Relaxed surfaces of Ca12Si12AsAl3Ga8N36 (P1)

Miller indices refer to the conventional cell with roughly a = 11.2 Å, b = 11.2 Å, c = 10.2 Å, alpha = 117.4°, beta = 62.5°, gamma = 128.0°. A slab's termination, or an adsorbate's site, needn't be the most stable one. Unless it was free, the lattice is the bulk crystal's, which may come from another functional.

A (010) slab (6 Al, 2 As, 24 Ca, 16 Ga, 72 N and 24 Si atoms), relaxed in r2SCAN with the first 55 atoms held:
144
Lattice="10.255 0 0 5.3309 9.8961 0 0 0 30.9026" pbc="T T F"
N 9.865 2.819 11.698
N 4.787 2.761 11.893
N 9.76 6.83 11.915
N 4.624 6.95 11.878
N 7.212 6.806 13.151
N 12.329 6.837 13.194
N 2.146 2.719 13.292
N 7.259 2.807 13.366
Si 5.48 6.568 13.365
Si 10.589 6.572 13.449
Ga 10.538 3.147 13.457
Si 5.541 3.237 13.462
Ca 15.431 9.77 13.499
Ca 5.194 0.113 13.733
N 5.281 4.916 13.747
N 7.393 9.703 13.74
N 7.647 0.024 13.923
N 10.368 4.972 14.088
Ca 2.732 4.767 14.337
As 2.78 1.383 14.392
Ca 7.936 4.887 14.375
Ga 8.047 8.046 14.401
Si 7.922 1.632 14.521
N 9.978 7.777 14.537
Ga 13.173 8.039 14.471
N 4.809 7.6 14.574
N 9.65 1.941 14.704
N 4.975 2.553 14.876
N 1.934 2.01 16.027
N 7.248 1.896 16.117
Si 10.476 1.627 16.244
N 7.42 7.713 16.189
N 12.474 7.67 16.22
Al 10.647 8.126 16.25
Si 5.487 1.738 16.285
Ca 5.278 4.77 16.324
Ga 5.539 8.072 16.292
Ca 10.47 4.904 16.513
N 5.161 0.057 16.63
N 10.254 0.017 16.839
N 2.744 4.922 16.825
N 7.808 4.981 16.784
Ca 7.968 9.849 17.1
Ca 13.147 9.759 17.17
Al 2.901 3.109 17.287
Ga 8.036 3.148 17.344
Si 8.045 6.6 17.336
Si 13.178 6.563 17.349
N 9.904 2.783 17.377
N 4.733 2.724 17.487
N 9.784 7.01 17.552
N 4.645 6.928 17.651
N 7.211 6.906 18.872
N 12.374 6.941 18.884
N 2.229 2.75 18.999
N 12.338 6.87 7.538
N 7.243 6.946 7.586
N 2.157 2.714 7.665
N 7.367 2.794 7.669
Ca 5.55 9.823 7.929
Ca 10.565 9.813 7.985
Ga 5.666 3.194 8.129
Al 10.766 3.169 8.11
Si 10.854 6.521 8.123
Si 5.745 6.561 8.104
N 7.616 0.022 8.444
Ca 2.91 4.838 8.372
Ca 8.053 4.9 8.435
N 10.42 4.919 8.373
N 5.241 4.99 8.394
N 7.951 9.885 8.52
Ga 13.177 8.083 8.732
Si 2.783 1.646 8.829
Si 7.916 1.638 8.805
N 4.818 7.766 8.813
Al 8.081 8.083 8.776
N 9.911 7.694 8.87
N 9.687 1.981 9.016
N 4.539 2.012 9.14
N 1.975 2.037 10.39
N 7.086 1.984 10.38
N 7.413 7.705 10.506
N 12.486 7.655 10.53
Si 10.501 1.662 10.598
Ga 5.534 8.121 10.618
Si 5.387 1.636 10.684
Ga 10.624 8.087 10.698
Ca 10.508 4.876 10.83
Ca 5.315 4.881 10.873
N 7.806 4.968 10.955
N 10.205 0.051 11.078
N 2.758 4.907 11.12
N 5.108 0.028 11.222
Ca 7.906 9.815 11.392
Ca 13.037 9.789 11.373
Al 2.892 3.133 11.643
Ga 7.991 3.182 11.598
Si 8.025 6.54 11.615
Si 13.151 6.543 11.656
N 7.319 2.749 19.078
Ga 10.597 3.15 19.138
Si 10.621 6.621 19.104
Ga 5.432 3.158 19.205
Si 5.486 6.571 19.152
Ca 10.548 9.87 19.228
Ca 5.434 9.829 19.298
N 2.588 0.031 19.501
N 13.063 9.862 19.601
N 10.387 5 19.654
N 5.273 4.984 19.76
Ca 2.762 4.891 19.943
Ca 7.911 4.859 19.9
Si 2.841 1.607 20.144
Ga 8.111 8.139 20.077
Si 7.967 1.577 20.154
N 9.982 7.772 20.203
Al 13.252 8.093 20.153
N 4.872 7.737 20.289
N 4.555 1.931 20.436
N 9.691 1.949 20.381
N 2.024 1.829 21.732
N 7.149 1.877 21.725
Si 10.509 1.554 21.933
N 7.25 7.746 21.867
N 12.569 7.75 21.862
Si 5.491 8.094 21.915
Si 5.377 1.615 22.006
Ga 10.68 8.101 21.993
N 5.309 9.775 22.21
N 2.753 4.94 22.325
Ca 5.362 4.916 22.27
N 7.759 4.941 22.336
N 5.141 0.008 22.48
Ca 10.643 4.886 22.462
Ga 8.222 3.154 22.644
Si 8.201 6.531 22.596
Ga 3.097 3.149 22.697
Ca 13.121 9.781 22.924
Ca 8.189 9.719 22.968
N 9.93 2.689 23.085
N 4.83 2.773 23.126
N 9.679 6.944 23.146
N 4.803 7.037 23.062
As 13.284 6.648 23.212
